Relaxed structures: P63/mmc Er(0001) on Fm-3m HfO2(111)

1 cell of Er(0001) on 1 of HfO2(111), with [1-210] along [10-1]; the film is strained by −0.2% and −0.2% in the plane and +0.2% along its normal. The learned potential PET-MAD placed the film on the substrate, for up to three pairs of terminations. DFT then relaxed up to 6 Å on each side of the interface, with the rest of the substrate held and the rest of the film rigid, and the same atoms of each slab alone.

The interface (Er5Hf7O14), relaxed in r2SCAN+rVV10:
26
Lattice="3.5624 0 0 -1.7812 3.0851 0 0 0 46.08" pbc="T T F"
O 0.002 2.056 6.651
Hf 1.778 3.079 7.449
O 1.782 1.027 8.182
O 1.781 3.083 9.583
Hf 1.775 1.026 10.325
O 0 2.055 11.053
O 1.781 1.028 12.521
Hf 0 2.057 13.248
O 0 0 13.975
O 0 2.057 15.429
Hf 0 0 16.156
O 1.781 1.028 16.884
O 0 0 18.338
Hf 1.781 1.028 19.065
O 0 2.057 19.792
O 1.782 1.027 21.255
Hf 0 2.055 21.982
O 1.781 3.084 22.717
O 0.001 2.056 24.184
Hf -1.781 3.085 24.905
O 1.782 1.028 25.698
Er 1.785 1.026 27.862
Er -0.003 0.008 30.812
Er 1.788 1.03 33.585
Er 0.01 0.001 36.478
Er 1.8 1.024 39.255

The strained slab of P63/mmc Er(0001) alone (Er5), relaxed in r2SCAN+rVV10:
5
Lattice="3.5624 0 0 -1.7812 3.0851 0 0 0 25.6" pbc="T T F"
Er 1.765 1.038 7.323
Er -1.772 3.083 10.035
Er 1.796 1.026 12.811
Er -1.764 3.082 15.704
Er 1.808 1.02 18.481
